Relaxed crystal structures

TlAgO2 (P63/mmc), relaxed in r2SCAN:
{"group": "P6_3/mmc", "cell": {"a": 3.432, "c": 12.812}, "sites": [["Ag", "2c", "1/3", "2/3", 0.25], ["Tl", "2a", 0, 0, 0], ["O", "4f", "1/3", "2/3", 0.0882]]}

AgInO2 (P63/mmc), relaxed in r2SCAN:
{"group": "P6_3/mmc", "cell": {"a": 3.285, "c": 12.628}, "sites": [["Ag", "2c", "1/3", "2/3", 0.25], ["In", "2a", 0, 0, 0], ["O", "4f", "1/3", "2/3", 0.0849]]}

CuInO2 (P63/mmc), relaxed in HSE06:
{"group": "P6_3/mmc", "cell": {"a": 3.31, "c": 11.561}, "sites": [["Cu", "2c", "1/3", "2/3", 0.25], ["In", "2a", 0, 0, 0], ["O", "4f", "1/3", "2/3", 0.091]]}

TlInO2 (P63/mmc), relaxed in r2SCAN:
{"group": "P6_3/mmc", "cell": {"a": 3.327, "c": 12.869}, "sites": [["Tl", "2c", "1/3", "2/3", 0.25], ["In", "2a", 0, 0, 0], ["O", "4f", "1/3", "2/3", 0.5858]]}

CaHgO2 (P63/mmc), relaxed in r2SCAN:
{"group": "P6_3/mmc", "cell": {"a": 3.575, "c": 12.496}, "sites": [["Hg", "2c", "1/3", "2/3", 0.25], ["Ca", "2a", 0, 0, 0], ["O", "4f", "1/3", "2/3", 0.0919]]}

CaO (P63/mmc), relaxed in r2SCAN:
{"group": "P6_3/mmc", "cell": {"a": 3.352, "c": 11.375}, "sites": [["O", "2c", "1/3", "2/3", 0.25], ["O", "2a", 0, 0, 0], ["Ca", "4f", "1/3", "2/3", 0.6227]]}
